Relaxed structures from a DFT study of a vacancy of Ga next to a vacancy of N in GaN (P63mc)

They can include metastable forms and reference structures, such as a clean host or a free molecule. Learned potentials proposed many of the starting structures, and made any amorphous part.

A periodic cell (149 Ga and 149 N atoms), relaxed in r2SCAN:
298
Lattice="15.919 0 0 -7.9595 13.7863 0 0 0 15.5531" pbc="T T T"
Ga 9.563 1.83 0.012
Ga 4.782 4.599 0.004
Ga 7.965 4.594 0.003
Ga 11.145 4.589 0.011
Ga -0.005 7.358 0
Ga 6.369 7.359 0.003
Ga 9.548 7.351 0.002
Ga -1.592 10.11 -0.001
Ga 1.594 10.115 0.001
Ga 4.774 10.125 0.012
Ga 7.954 10.115 0.011
Ga -3.182 12.861 0
Ga 0.005 12.868 0.001
Ga 3.19 12.871 -0.001
Ga 12.71 1.842 0.053
Ga 6.358 12.844 0.053
N 12.635 1.918 1.899
N -1.613 4.614 1.942
N -3.198 7.363 1.948
N -4.775 10.093 1.948
N 6.387 12.741 1.899
N -6.363 12.84 1.942
N 3.182 12.866 1.944
N 3.165 1.842 1.954
N 6.362 1.842 1.951
N 9.53 1.831 1.956
N 1.585 4.578 1.954
N 4.762 4.588 1.96
N 7.954 4.595 1.954
N 11.132 4.628 1.956
N 3.183 7.346 1.951
N 6.364 7.349 1.954
N -0.005 7.351 1.959
N 9.547 7.351 1.952
N -1.595 10.109 1.953
N 1.587 10.109 1.953
N 4.759 10.096 1.956
N 7.982 10.085 1.956
N -3.188 12.864 1.959
N -0.004 12.864 1.953
Ga 4.822 0.908 2.603
Ga 7.972 0.917 2.593
Ga 11.208 0.933 2.576
Ga 12.707 3.623 2.595
Ga 3.19 3.68 2.623
Ga 6.373 3.68 2.595
Ga 9.561 3.666 2.582
Ga 4.781 6.437 2.595
Ga 7.958 6.433 2.591
Ga 11.128 6.434 2.598
Ga -1.625 6.481 2.6
Ga 1.605 6.48 2.603
Ga -3.183 9.192 2.596
Ga 0.003 9.204 2.595
Ga 3.188 9.203 2.593
Ga 6.363 9.205 2.582
Ga 9.544 9.178 2.598
Ga -4.752 11.897 2.6
Ga -1.58 11.945 2.595
Ga 1.61 11.959 2.588
Ga 4.82 11.998 2.576
Ga 7.899 11.951 2.595
Ga 1.871 0.716 2.73
Ga -0.036 4.021 2.73
N 4.774 0.921 4.549
N 7.955 0.918 4.546
N 11.142 0.92 4.54
N 6.366 3.676 4.547
N 9.549 3.677 4.54
N -1.593 6.434 4.549
N 1.592 6.432 4.549
N 4.774 6.433 4.547
N 7.958 6.433 4.546
N -3.183 9.192 4.547
N -0.001 9.19 4.547
N 3.18 9.188 4.546
N 6.366 9.189 4.54
N -4.776 11.948 4.549
N -1.593 11.948 4.547
N 1.591 11.948 4.543
N 4.776 11.947 4.54
N 1.611 0.918 4.57
N 0.008 3.695 4.57
N 3.186 3.678 4.562
N 12.73 3.688 4.55
N 11.141 6.439 4.551
N 9.554 9.187 4.551
N 7.967 11.938 4.55
N 14.348 0.932 4.674
Ga 12.775 1.813 5.138
Ga 6.366 12.915 5.138
Ga -0.044 1.813 5.181
Ga 6.38 1.839 5.19
Ga 9.567 1.834 5.172
Ga 3.206 1.852 5.226
Ga -1.634 4.597 5.216
Ga 1.615 4.609 5.226
Ga 4.789 4.604 5.195
Ga 7.966 4.595 5.182
Ga 11.14 4.591 5.18
Ga -3.193 7.355 5.191
Ga -0.003 7.358 5.192
Ga 3.19 7.363 5.19
Ga 6.37 7.359 5.182
Ga 9.548 7.351 5.188
Ga -4.779 10.102 5.191
Ga -1.591 10.111 5.188
Ga 1.596 10.117 5.182
Ga 4.779 10.126 5.172
Ga 7.954 10.11 5.18
Ga -6.387 12.831 5.216
Ga -3.181 12.863 5.192
Ga 0.007 12.868 5.182
Ga 3.197 12.875 5.168
N 6.367 1.839 7.141
N 9.545 1.84 7.131
N 12.72 1.85 7.143
N 4.777 4.597 7.144
N 7.957 4.596 7.136
N 11.138 4.601 7.137
N -3.184 7.354 7.141
N 0 7.354 7.141
N 3.183 7.352 7.141
N 6.366 7.351 7.136
N 9.55 7.352 7.14
N -4.775 10.11 7.141
N -1.593 10.11 7.14
N 1.59 10.109 7.136
N 4.773 10.104 7.131
N 7.962 10.103 7.137
N 6.37 12.848 7.143
N -3.183 12.867 7.141
N -0.002 12.867 7.136
N 3.181 12.866 7.13
N 3.192 1.84 7.16
N 0.032 1.857 7.157
N -1.589 4.598 7.155
N 1.597 4.602 7.16
N -6.364 12.869 7.155
Ga 14.324 0.918 7.719
Ga 1.591 0.922 7.793
Ga 4.786 0.915 7.787
Ga 7.965 0.919 7.773
Ga 11.145 0.921 7.76
Ga 0.002 3.675 7.793
Ga 3.191 3.681 7.793
Ga 6.372 3.677 7.78
Ga 9.551 3.674 7.77
Ga 12.723 3.668 7.773
Ga -1.594 6.439 7.782
Ga 1.593 6.445 7.787
Ga 4.778 6.438 7.78
Ga 7.958 6.433 7.776
Ga 11.139 6.432 7.777
Ga -3.184 9.191 7.78
Ga 0.002 9.196 7.778
Ga 3.186 9.196 7.773
Ga 6.365 9.193 7.77
Ga 9.548 9.189 7.777
Ga -4.773 11.945 7.782
Ga -1.587 11.948 7.778
Ga 4.778 11.949 7.76
Ga 7.946 11.943 7.773
Ga 1.597 11.951 7.769
N 4.778 0.917 9.737
N 7.956 0.918 9.727
N 11.134 0.916 9.719
N 14.329 0.92 9.712
N 3.186 3.678 9.742
N 6.367 3.676 9.734
N 9.548 3.677 9.724
N 12.731 3.684 9.728
N -1.593 6.44 9.733
N 1.591 6.438 9.737
N 4.774 6.434 9.734
N 7.957 6.433 9.73
N 11.141 6.436 9.73
N -3.184 9.191 9.732
N -0.001 9.191 9.731
N 3.181 9.189 9.727
N 6.366 9.188 9.724
N 9.552 9.189 9.73
N -4.771 11.945 9.733
N -1.593 11.948 9.731
N 1.587 11.946 9.723
N 4.768 11.942 9.719
N 7.964 11.941 9.728
N 1.595 0.918 9.751
N 0.001 3.681 9.751
Ga 12.727 1.836 10.336
Ga 6.361 12.862 10.336
Ga -0.011 1.832 10.359
Ga 3.191 1.839 10.368
Ga 6.373 1.838 10.372
Ga 9.551 1.837 10.362
Ga -1.603 4.601 10.359
Ga 1.596 4.602 10.368
Ga 4.782 4.599 10.374
Ga 7.962 4.596 10.369
Ga 11.137 4.596 10.364
Ga -3.189 7.354 10.369
Ga -0.002 7.357 10.372
Ga 3.186 7.358 10.372
Ga 6.368 7.355 10.369
Ga 9.549 7.352 10.368
Ga -4.778 10.106 10.369
Ga -1.592 10.11 10.369
Ga 1.593 10.113 10.366
Ga 4.774 10.111 10.362
Ga 7.956 10.105 10.364
Ga -6.369 12.855 10.359
Ga -3.181 12.864 10.372
Ga 0.002 12.867 10.366
Ga 3.181 12.866 10.356
N 3.192 1.841 12.328
N 6.367 1.839 12.326
N 9.544 1.841 12.313
N 12.717 1.842 12.291
N -1.601 4.605 12.315
N 1.599 4.602 12.328
N 4.775 4.596 12.328
N 7.958 4.595 12.323
N 11.136 4.597 12.315
N -3.188 7.353 12.322
N -0.002 7.354 12.327
N 3.183 7.353 12.326
N 6.366 7.352 12.323
N 9.548 7.351 12.32
N -4.778 10.106 12.322
N -1.593 10.11 12.323
N 1.59 10.109 12.32
N 4.774 10.103 12.313
N 7.957 10.104 12.315
N -6.364 12.855 12.315
N -3.184 12.866 12.327
N -0.002 12.867 12.32
N 3.179 12.865 12.305
N 6.361 12.85 12.291
N -0.007 1.835 12.352
Ga 1.616 0.897 12.905
Ga 14.27 0.887 12.903
Ga -0.008 3.709 12.905
Ga 4.786 0.915 12.963
Ga 7.964 0.918 12.962
Ga 11.131 0.914 12.953
Ga 3.19 3.68 12.962
Ga 6.372 3.677 12.964
Ga 9.55 3.673 12.964
Ga 12.722 3.673 12.951
Ga -1.599 6.443 12.96
Ga 1.593 6.446 12.963
Ga 4.778 6.437 12.964
Ga 7.958 6.433 12.963
Ga 11.137 6.43 12.961
Ga -3.185 9.19 12.959
Ga 0.001 9.196 12.962
Ga 3.185 9.196 12.962
Ga 6.364 9.192 12.964
Ga 9.545 9.188 12.961
Ga -4.772 11.938 12.96
Ga -1.587 11.947 12.962
Ga 1.594 11.95 12.96
Ga 4.765 11.941 12.953
Ga 7.95 11.939 12.951
N 1.595 0.911 14.916
N 4.768 0.918 14.921
N 7.956 0.918 14.913
N 11.134 0.911 14.886
N 14.283 0.894 14.874
N -0.006 3.684 14.916
N 3.179 3.674 14.924
N 6.364 3.676 14.917
N 9.552 3.673 14.914
N 12.735 3.684 14.888
N -1.592 6.435 14.915
N 1.587 6.428 14.921
N 4.773 6.431 14.917
N 7.956 6.432 14.914
N 11.14 6.432 14.911
N -3.184 9.191 14.912
N -0.001 9.19 14.916
N 3.181 9.189 14.913
N 6.364 9.193 14.914
N 9.548 9.189 14.911
N -4.775 11.948 14.915
N -1.594 11.948 14.916
N 1.587 11.946 14.91
N 4.764 11.945 14.886
N 7.965 11.945 14.888
Ga -0.045 1.813 15.117
Ga 3.188 1.841 15.543
Ga -1.625 4.598 15.538
Ga 1.596 4.598 15.543
Ga -3.195 7.353 15.546
Ga -4.781 10.101 15.546
Ga -6.382 12.838 15.538
Ga 6.375 1.838 15.55
Ga 3.187 7.36 15.55

A periodic cell (149 Ga and 149 N atoms, charge -1, net moment 1 μB), relaxed in r2SCAN:
298
Lattice="15.919 0 0 -7.9595 13.7863 0 0 0 15.5531" pbc="T T T"
Ga 3.184 1.837 -0.002
Ga 6.366 1.839 0
Ga 9.55 1.84 0.001
Ga 12.735 1.839 -0.001
Ga -1.592 4.597 0.001
Ga 1.59 4.596 0.002
Ga 4.774 4.597 -0.001
Ga 7.959 4.597 0
Ga -3.182 7.353 -0.001
Ga 3.181 7.351 0.004
Ga 6.366 7.353 0.001
Ga 4.774 10.109 0.001
Ga 7.961 10.108 0.001
Ga -6.366 12.864 0
Ga 3.182 12.867 0.002
Ga 6.367 12.865 0.002
N -0.002 7.349 1.948
N -4.776 10.109 1.948
N -3.186 12.866 1.949
N -0.001 12.872 1.946
N -0.001 1.833 1.952
N 3.183 1.836 1.952
N 6.366 1.839 1.953
N 9.551 1.84 1.954
N 12.734 1.836 1.954
N -1.592 4.593 1.957
N 1.589 4.593 1.958
N 4.774 4.595 1.954
N 7.958 4.597 1.955
N 11.143 4.595 1.952
N -3.18 7.347 1.954
N 3.177 7.347 1.96
N 6.364 7.351 1.956
N 9.552 7.351 1.953
N -1.585 10.103 1.953
N 1.581 10.103 1.959
N 4.774 10.108 1.955
N 7.958 10.107 1.955
N -6.368 12.863 1.954
N 3.183 12.866 1.955
N 6.366 12.863 1.956
Ga 1.593 0.914 2.592
Ga 4.776 0.914 2.594
Ga 7.958 0.918 2.594
Ga 11.14 0.917 2.595
Ga 14.325 0.915 2.593
Ga -0.002 3.67 2.592
Ga 3.183 3.673 2.592
Ga 6.366 3.676 2.593
Ga 9.551 3.677 2.593
Ga 12.734 3.675 2.592
Ga -1.585 6.434 2.597
Ga 1.58 6.434 2.599
Ga 4.771 6.433 2.596
Ga 7.959 6.435 2.595
Ga 11.146 6.434 2.594
Ga -3.182 9.19 2.59
Ga -0.006 9.174 2.615
Ga 3.178 9.19 2.589
Ga 6.365 9.19 2.595
Ga 9.555 9.191 2.595
Ga -4.772 11.944 2.596
Ga -1.59 11.945 2.589
Ga 1.585 11.947 2.587
Ga 4.771 11.945 2.597
Ga 7.96 11.945 2.595
N 1.592 0.913 4.545
N 4.776 0.917 4.545
N 7.958 0.924 4.546
N 11.139 0.916 4.547
N 14.323 0.913 4.546
N -0.002 3.664 4.542
N 3.183 3.672 4.544
N 6.365 3.68 4.546
N 9.551 3.679 4.547
N 12.732 3.671 4.544
N 7.957 6.436 4.549
N 11.146 6.433 4.547
N -3.186 9.182 4.527
N 3.177 9.186 4.537
N 6.362 9.19 4.548
N 9.551 9.19 4.546
N -4.771 11.943 4.547
N 1.582 11.947 4.534
N 7.958 11.945 4.548
N -1.586 11.952 4.526
N -1.584 6.425 4.557
N 1.579 6.426 4.559
N 4.768 6.434 4.55
N -0.007 9.148 4.587
N 4.768 11.944 4.55
Ga -0.001 1.827 5.184
Ga 3.185 1.832 5.187
Ga 6.365 1.838 5.186
Ga 9.548 1.839 5.188
Ga 12.731 1.833 5.186
Ga -1.593 4.584 5.184
Ga 1.589 4.582 5.184
Ga 4.771 4.595 5.185
Ga 7.958 4.597 5.186
Ga 11.144 4.597 5.186
Ga -3.176 7.36 5.183
Ga 3.171 7.355 5.183
Ga 6.362 7.353 5.188
Ga 9.555 7.354 5.187
Ga -4.763 10.102 5.196
Ga -1.598 10.112 5.231
Ga 1.567 10.101 5.175
Ga 4.763 10.104 5.19
Ga 7.959 10.106 5.187
Ga -6.362 12.859 5.188
Ga -3.172 12.858 5.196
Ga -0.007 12.865 5.186
Ga 3.17 12.86 5.19
Ga 6.363 12.86 5.188
Ga -0.006 7.324 5.289
N -0.003 1.825 7.136
N 3.175 1.849 7.139
N 9.55 1.85 7.141
N 12.738 1.845 7.139
N 6.363 1.852 7.139
N -1.584 4.591 7.132
N 1.58 4.59 7.132
N 4.767 4.6 7.137
N 7.957 4.601 7.139
N 11.148 4.601 7.138
N 3.124 7.347 7.136
N 6.35 7.349 7.142
N 9.562 7.348 7.141
N -3.131 7.35 7.132
N -4.788 10.098 7.142
N 4.771 10.101 7.143
N 7.952 10.104 7.14
N -1.689 10.185 7.087
N 1.769 10.229 7.071
N -6.368 12.861 7.139
N -3.191 12.896 7.142
N -0.006 12.89 7.136
N 3.182 12.883 7.143
N 6.362 12.86 7.141
Ga -1.492 6.462 7.729
Ga 1.476 6.456 7.731
Ga 1.594 0.912 7.776
Ga 4.771 0.926 7.779
Ga 7.952 0.928 7.779
Ga 11.142 0.93 7.78
Ga 14.323 0.913 7.777
Ga -0.002 3.662 7.772
Ga 3.174 3.685 7.779
Ga 6.363 3.685 7.778
Ga 9.553 3.686 7.778
Ga 12.74 3.686 7.778
Ga 4.743 6.433 7.779
Ga 7.959 6.438 7.777
Ga 11.176 6.443 7.775
Ga -3.122 9.211 7.772
Ga 3.17 9.171 7.808
Ga 6.363 9.189 7.783
Ga 9.556 9.191 7.78
Ga -4.76 11.939 7.769
Ga -1.584 11.915 7.771
Ga 4.763 11.944 7.779
Ga 7.959 11.944 7.777
Ga 1.563 11.977 7.802
N 1.591 0.918 9.73
N 4.773 0.928 9.734
N 7.959 0.929 9.734
N 11.146 0.928 9.734
N 14.326 0.918 9.731
N -0.001 3.67 9.724
N 3.179 3.681 9.73
N 6.365 3.684 9.732
N 9.553 3.684 9.731
N 12.74 3.682 9.729
N -1.567 6.441 9.69
N 1.573 6.436 9.693
N 4.766 6.437 9.729
N 7.959 6.438 9.731
N 11.154 6.438 9.727
N -3.181 9.195 9.727
N 3.191 9.193 9.742
N 6.368 9.192 9.734
N 9.551 9.192 9.733
N -4.774 11.949 9.728
N 4.774 11.949 9.733
N 7.959 11.948 9.731
N -1.592 11.962 9.731
N 1.594 11.964 9.742
N 0.021 9.192 9.843
Ga -3.161 7.366 10.345
Ga -1.543 10.095 10.319
Ga 0 1.836 10.368
Ga 3.182 1.841 10.368
Ga 6.365 1.842 10.369
Ga 9.551 1.843 10.369
Ga 12.737 1.844 10.369
Ga -1.583 4.611 10.351
Ga 1.583 4.607 10.353
Ga 4.77 4.6 10.369
Ga 7.959 4.6 10.369
Ga 11.148 4.603 10.366
Ga 0.005 7.406 10.355
Ga 3.162 7.356 10.357
Ga 6.362 7.354 10.367
Ga 9.559 7.356 10.365
Ga -4.761 10.108 10.361
Ga 1.56 10.1 10.352
Ga 4.772 10.11 10.374
Ga 7.962 10.109 10.37
Ga -6.363 12.863 10.365
Ga -3.177 12.865 10.362
Ga -0.006 12.867 10.371
Ga 3.181 12.871 10.373
Ga 6.366 12.865 10.369
N 0 1.839 12.322
N 3.182 1.841 12.323
N 6.367 1.843 12.324
N 9.552 1.843 12.324
N 12.737 1.842 12.323
N -1.592 4.598 12.31
N 1.592 4.597 12.312
N 4.774 4.598 12.323
N 7.959 4.598 12.323
N 11.144 4.598 12.321
N 0.001 7.335 12.338
N -3.177 7.351 12.309
N 3.178 7.351 12.316
N 6.366 7.353 12.322
N 9.553 7.352 12.32
N -4.777 10.11 12.32
N -1.603 10.122 12.323
N 1.613 10.126 12.34
N 4.78 10.111 12.328
N 7.96 10.11 12.324
N -6.368 12.867 12.321
N -3.186 12.874 12.321
N 0.001 12.873 12.329
N 3.188 12.875 12.327
N 6.368 12.868 12.324
Ga -3.174 9.196 12.949
Ga 0.001 9.197 12.917
Ga 1.592 0.918 12.959
Ga 4.775 0.92 12.958
Ga 7.959 0.921 12.96
Ga 11.144 0.923 12.961
Ga 14.327 0.92 12.96
Ga 0 3.681 12.953
Ga 3.18 3.679 12.957
Ga 6.366 3.679 12.961
Ga 9.553 3.68 12.96
Ga 12.739 3.681 12.956
Ga -1.587 6.436 12.959
Ga 1.586 6.434 12.963
Ga 4.769 6.437 12.957
Ga 7.96 6.436 12.959
Ga 11.152 6.439 12.953
Ga 3.18 9.194 12.962
Ga 6.368 9.192 12.962
Ga 9.556 9.192 12.957
Ga -4.772 11.947 12.955
Ga -1.594 11.943 12.955
Ga 1.594 11.949 12.964
Ga 4.774 11.949 12.962
Ga 7.961 11.948 12.96
N 1.591 0.918 14.914
N 4.775 0.921 14.913
N 7.959 0.924 14.914
N 11.143 0.921 14.916
N 14.326 0.918 14.915
N -0.001 3.676 14.911
N 3.182 3.677 14.913
N 6.367 3.679 14.915
N 9.551 3.679 14.915
N 12.736 3.677 14.912
N -1.594 6.43 14.916
N 1.594 6.43 14.919
N 4.774 6.434 14.914
N 7.959 6.435 14.915
N 11.144 6.435 14.91
N -3.184 9.187 14.913
N 0.001 9.19 14.898
N 3.185 9.187 14.922
N 6.368 9.19 14.917
N 9.551 9.19 14.913
N -4.776 11.948 14.911
N -1.592 11.95 14.916
N 4.775 11.948 14.917
N 7.959 11.947 14.915
N 1.592 11.951 14.922
Ga -0.001 7.358 15.542
Ga -4.772 10.109 15.549
Ga -1.585 10.106 15.545
Ga 1.583 10.106 15.549
Ga -0.002 12.869 15.55
Ga 0 1.837 15.551
Ga 11.144 4.598 15.551
Ga 9.553 7.353 15.551
Ga -3.183 12.866 15.55

A periodic cell (149 Ga and 149 N atoms, charge -2), relaxed in r2SCAN:
298
Lattice="15.919 0 0 -7.9595 13.7863 0 0 0 15.5531" pbc="T T T"
Ga 6.367 1.84 0
Ga 9.551 1.84 0
Ga 7.959 4.596 -0.002
Ga -3.186 7.352 0
Ga 3.184 7.352 0
Ga 6.368 7.352 -0.002
Ga 9.55 7.352 -0.002
Ga -4.778 10.109 0
Ga 4.776 10.109 0
N 3.144 1.842 1.956
N 6.359 1.839 1.96
N 9.559 1.839 1.96
N 12.773 1.842 1.956
N -1.576 4.56 1.956
N 1.575 4.56 1.956
N 4.774 4.595 1.954
N 7.959 4.596 1.956
N 11.144 4.595 1.954
N -3.181 7.346 1.96
N -0.001 7.346 1.95
N 3.18 7.346 1.96
N 6.367 7.353 1.956
N 9.551 7.353 1.956
N -4.781 10.117 1.96
N -1.593 10.11 1.954
N 1.592 10.11 1.954
N 4.78 10.117 1.96
N 7.959 10.111 1.954
N -6.391 12.899 1.956
N -3.19 12.871 1.95
N -0.001 12.868 1.954
N 3.189 12.871 1.95
N 6.389 12.899 1.956
Ga 4.747 0.922 2.58
Ga 7.959 0.921 2.59
Ga 11.171 0.922 2.58
Ga 1.491 0.977 2.55
Ga 14.426 0.977 2.55
Ga -0.001 3.561 2.55
Ga 3.176 3.672 2.581
Ga 6.364 3.676 2.59
Ga 9.554 3.676 2.59
Ga 12.742 3.672 2.581
Ga -1.581 6.408 2.58
Ga 1.58 6.408 2.58
Ga 4.773 6.431 2.59
Ga 7.959 6.434 2.591
Ga 11.144 6.431 2.59
Ga -3.186 9.19 2.59
Ga -0.001 9.184 2.584
Ga 3.185 9.19 2.59
Ga 6.369 9.194 2.59
Ga 9.549 9.194 2.59
Ga -4.793 11.971 2.58
Ga -1.598 11.952 2.584
Ga 1.597 11.952 2.584
Ga 4.792 11.971 2.58
Ga 7.959 11.956 2.581
N 1.581 0.925 4.534
N 4.772 0.92 4.54
N 7.959 0.919 4.546
N 11.146 0.92 4.54
N 14.336 0.925 4.534
N -0.001 3.665 4.534
N 3.186 3.678 4.542
N 6.368 3.677 4.546
N 9.55 3.677 4.546
N 12.731 3.678 4.542
N -1.592 6.431 4.54
N 1.59 6.431 4.54
N 4.776 6.434 4.546
N 7.959 6.434 4.547
N 11.142 6.434 4.546
N -3.184 9.191 4.546
N -0.001 9.19 4.543
N 3.183 9.191 4.546
N 6.367 9.19 4.546
N 9.55 9.19 4.546
N -1.593 11.949 4.543
N 1.592 11.949 4.543
N 7.959 11.945 4.542
N -4.778 11.951 4.54
N 4.777 11.951 4.54
Ga -0.001 1.838 5.193
Ga 3.175 1.838 5.169
Ga 6.363 1.837 5.179
Ga 9.554 1.837 5.179
Ga 12.742 1.838 5.169
Ga -1.588 4.589 5.169
Ga 1.587 4.589 5.169
Ga 4.773 4.594 5.182
Ga 7.959 4.595 5.184
Ga 11.145 4.594 5.182
Ga -0.001 7.349 5.178
Ga -3.182 7.35 5.179
Ga 3.18 7.35 5.179
Ga 6.366 7.353 5.184
Ga 9.552 7.353 5.184
Ga -4.777 10.114 5.179
Ga -1.592 10.11 5.181
Ga 1.591 10.11 5.181
Ga 4.776 10.114 5.179
Ga 7.959 10.112 5.182
Ga -6.372 12.874 5.169
Ga -3.187 12.869 5.178
Ga -0.001 12.867 5.181
Ga 3.186 12.869 5.178
Ga 6.37 12.874 5.169
N -0.001 1.838 7.139
N 3.182 1.837 7.126
N 6.367 1.838 7.134
N 9.551 1.838 7.134
N 12.735 1.837 7.126
N -1.591 4.595 7.126
N 1.59 4.595 7.126
N 4.776 4.596 7.135
N 7.959 4.595 7.138
N 11.142 4.596 7.135
N -3.184 7.353 7.134
N -0.001 7.353 7.132
N 3.183 7.353 7.134
N 6.367 7.353 7.138
N 9.551 7.353 7.138
N -4.776 10.11 7.134
N -1.592 10.11 7.137
N 1.591 10.11 7.137
N 4.775 10.11 7.134
N 7.959 10.109 7.135
N -6.368 12.868 7.126
N -3.184 12.867 7.132
N -0.001 12.867 7.137
N 3.183 12.867 7.132
N 6.367 12.868 7.126
Ga 1.591 0.919 7.777
Ga 4.771 0.92 7.775
Ga 7.959 0.92 7.777
Ga 11.146 0.92 7.775
Ga 14.327 0.919 7.777
Ga -0.001 3.676 7.777
Ga 3.18 3.675 7.771
Ga 6.365 3.675 7.777
Ga 9.552 3.675 7.777
Ga 12.738 3.675 7.771
Ga -1.591 6.43 7.775
Ga 1.59 6.43 7.775
Ga 4.773 6.433 7.777
Ga 7.959 6.434 7.779
Ga 11.144 6.433 7.777
Ga -3.185 9.191 7.777
Ga -0.001 9.189 7.779
Ga 3.184 9.191 7.777
Ga 6.367 9.193 7.777
Ga 9.551 9.193 7.777
Ga -1.594 11.949 7.779
Ga 1.593 11.949 7.779
Ga -4.779 11.951 7.775
Ga 4.778 11.951 7.775
Ga 7.959 11.952 7.771
N 1.591 0.919 9.719
N 4.775 0.919 9.724
N 7.959 0.92 9.729
N 11.143 0.919 9.724
N 14.326 0.919 9.719
N -0.001 3.677 9.719
N 3.183 3.677 9.717
N 6.367 3.676 9.728
N 9.551 3.676 9.728
N 12.734 3.677 9.717
N -1.592 6.434 9.724
N 1.591 6.434 9.724
N 4.774 6.434 9.728
N 7.959 6.434 9.73
N 11.143 6.434 9.728
N -3.185 9.191 9.729
N -0.001 9.19 9.731
N 3.183 9.191 9.729
N 6.367 9.191 9.728
N 9.551 9.191 9.728
N -4.776 11.949 9.724
N -1.594 11.949 9.731
N 1.592 11.949 9.731
N 4.775 11.949 9.724
N 7.959 11.948 9.717
Ga -0.001 1.838 10.387
Ga 3.177 1.838 10.376
Ga 6.363 1.836 10.374
Ga 9.555 1.836 10.374
Ga 12.741 1.838 10.376
Ga -1.589 4.59 10.376
Ga 1.588 4.59 10.376
Ga 4.769 4.592 10.372
Ga 7.959 4.593 10.372
Ga 11.148 4.592 10.372
Ga -0.001 7.347 10.377
Ga -3.181 7.35 10.374
Ga 3.179 7.35 10.374
Ga 6.365 7.354 10.372
Ga 9.553 7.354 10.372
Ga -4.777 10.115 10.374
Ga -1.593 10.11 10.374
Ga 1.592 10.11 10.374
Ga 4.775 10.115 10.374
Ga 7.959 10.116 10.372
Ga -6.372 12.873 10.376
Ga -3.19 12.87 10.377
Ga -0.001 12.868 10.374
Ga 3.188 12.87 10.377
Ga 6.37 12.873 10.376
N -0.001 1.838 12.309
N 3.184 1.844 12.308
N 6.366 1.837 12.323
N 9.552 1.837 12.323
N 12.734 1.844 12.308
N -1.598 4.593 12.308
N 1.597 4.593 12.308
N 4.778 4.597 12.32
N 7.959 4.595 12.322
N 11.139 4.597 12.32
N -0.001 7.348 12.326
N -3.183 7.353 12.323
N 3.182 7.353 12.323
N 6.367 7.353 12.322
N 9.551 7.353 12.322
N -4.776 10.112 12.323
N -1.593 10.11 12.325
N 1.591 10.11 12.325
N 4.775 10.112 12.323
N 7.959 10.106 12.32
N -6.373 12.864 12.308
N -3.188 12.87 12.326
N -0.001 12.867 12.325
N 3.187 12.87 12.326
N 6.372 12.864 12.308
Ga 1.57 0.931 13.03
Ga 4.756 0.928 12.977
Ga 7.959 0.922 12.966
Ga 11.162 0.928 12.977
Ga 14.348 0.931 13.03
Ga -0.001 3.652 13.03
Ga 3.174 3.671 12.964
Ga 6.364 3.675 12.963
Ga 9.554 3.675 12.963
Ga 12.744 3.671 12.964
Ga -1.59 6.413 12.977
Ga 1.589 6.413 12.977
Ga 4.772 6.432 12.963
Ga 7.959 6.434 12.962
Ga 11.146 6.432 12.963
Ga -3.187 9.189 12.966
Ga -0.001 9.184 12.967
Ga 3.186 9.189 12.966
Ga 6.367 9.195 12.963
Ga 9.551 9.195 12.963
Ga -4.793 11.96 12.977
Ga -1.598 11.952 12.967
Ga 1.597 11.952 12.967
Ga 4.792 11.96 12.977
Ga 7.959 11.959 12.964
N 1.709 0.851 14.883
N 4.803 0.929 14.924
N 7.959 0.922 14.919
N 11.115 0.929 14.924
N 14.209 0.851 14.883
N 3.194 3.683 14.912
N 6.372 3.681 14.916
N 9.546 3.681 14.916
N 12.724 3.683 14.912
N -0.001 3.812 14.883
N 4.782 6.435 14.916
N 7.959 6.434 14.915
N 11.136 6.435 14.916
N -1.615 6.453 14.924
N 1.614 6.453 14.924
N -3.187 9.189 14.919
N -0.001 9.19 14.918
N 3.186 9.189 14.919
N 6.369 9.184 14.916
N 9.549 9.184 14.916
N -4.771 11.919 14.924
N -1.593 11.949 14.918
N 1.592 11.949 14.918
N 4.77 11.919 14.924
N 7.959 11.936 14.912
Ga 3.134 1.826 15.531
Ga 12.784 1.826 15.531
Ga -1.557 4.559 15.531
Ga 1.556 4.559 15.531
Ga 4.766 4.59 15.547
Ga 11.152 4.59 15.547
Ga -0.001 7.333 15.54
Ga -1.595 10.109 15.549
Ga 1.593 10.109 15.549
Ga 7.959 10.121 15.547
Ga -6.383 12.916 15.531
Ga -3.202 12.877 15.54
Ga -0.001 12.87 15.549
Ga 3.2 12.877 15.54
Ga 6.381 12.916 15.531
